Relaxed crystal structures

TlBiTe2 (P63/mmc), relaxed in r2SCAN+rVV10:
{"group": "P6_3/mmc", "cell": {"a": 4.477, "c": 16.089}, "sites": [["Bi", "2a", 0, 0, 0], ["Tl", "2c", "1/3", "2/3", 0.25], ["Te", "4f", "1/3", "2/3", 0.6114]]}

CsBiTe2 (P63/mmc), relaxed in r2SCAN+rVV10:
{"group": "P6_3/mmc", "cell": {"a": 4.572, "c": 17.808}, "sites": [["Bi", "2a", 0, 0, 0], ["Cs", "2c", "1/3", "2/3", 0.25], ["Te", "4f", "1/3", "2/3", 0.5978]]}

TlTe (P63/mmc), relaxed in r2SCAN+rVV10:
{"group": "P6_3/mmc", "cell": {"a": 5.502, "c": 11.242}, "sites": [["Tl", "2a", 0, 0, 0], ["Tl", "2c", "1/3", "2/3", 0.25], ["Te", "4f", "1/3", "2/3", 0.6269]]}

NaTlTe2 (P63/mmc), relaxed in r2SCAN+rVV10:
{"group": "P6_3/mmc", "cell": {"a": 4.985, "c": 13.108}, "sites": [["Tl", "2a", 0, 0, 0], ["Na", "2c", "1/3", "2/3", 0.25], ["Te", "4f", "1/3", "2/3", 0.6422]]}

TlInS2 (P63/mmc), relaxed in r2SCAN+rVV10:
{"group": "P6_3/mmc", "cell": {"a": 3.838, "c": 14.863}, "sites": [["In", "2a", 0, 0, 0], ["Tl", "2c", "1/3", "2/3", 0.25], ["S", "4f", "1/3", "2/3", 0.597]]}

BiAuTe2 (P63/mmc), relaxed in r2SCAN+rVV10:
{"group": "P6_3/mmc", "cell": {"a": 4.575, "c": 16.89}, "sites": [["Bi", "2a", 0, 0, 0], ["Au", "2c", "1/3", "2/3", 0.25], ["Te", "4f", "1/3", "2/3", 0.099]]}

CsNa2Bi (P63/mmc), relaxed in r2SCAN+rVV10:
{"group": "P6_3/mmc", "cell": {"a": 5.897, "c": 9.201}, "sites": [["Cs", "2a", 0, 0, 0], ["Bi", "2c", "1/3", "2/3", 0.25], ["Na", "4f", "1/3", "2/3", 0.5933]]}

NaPo (P63/mmc), relaxed in r2SCAN+rVV10:
{"group": "P6_3/mmc", "cell": {"a": 5.103, "c": 11.957}, "sites": [["Na", "2a", 0, 0, 0], ["Na", "2c", "1/3", "2/3", 0.25], ["Po", "4f", "1/3", "2/3", 0.6234]]}

KNaPo2 (P63/mmc), relaxed in r2SCAN+rVV10:
{"group": "P6_3/mmc", "cell": {"a": 5.339, "c": 12.813}, "sites": [["K", "2a", 0, 0, 0], ["Na", "2c", "1/3", "2/3", 0.25], ["Po", "4f", "1/3", "2/3", 0.6337]]}

TlBiPo2 (P63/mmc), relaxed in r2SCAN+rVV10:
{"group": "P6_3/mmc", "cell": {"a": 4.578, "c": 16.266}, "sites": [["Bi", "2a", 0, 0, 0], ["Tl", "2c", "1/3", "2/3", 0.25], ["Po", "4f", "1/3", "2/3", 0.6136]]}

TlBiPo2 (R-3m), relaxed in r2SCAN+rVV10:
{"group": "R-3m", "cell": {"a": 4.625, "c": 23.706}, "sites": [["Tl", "3a", 0, 0, 0], ["Bi", "3b", 0, 0, 0.5], ["Po", "6c", 0, 0, 0.2435]]}

TlBiPo2 (Fd-3m), relaxed in r2SCAN+rVV10:
{"group": "Fd-3m", "origin": 2, "cell": {"a": 13.26}, "sites": [["Tl", "16c", 0, 0, 0], ["Bi", "16d", 0.5, 0.5, 0.5], ["Po", "32e", 0.2558, 0.2558, 0.2558]]}
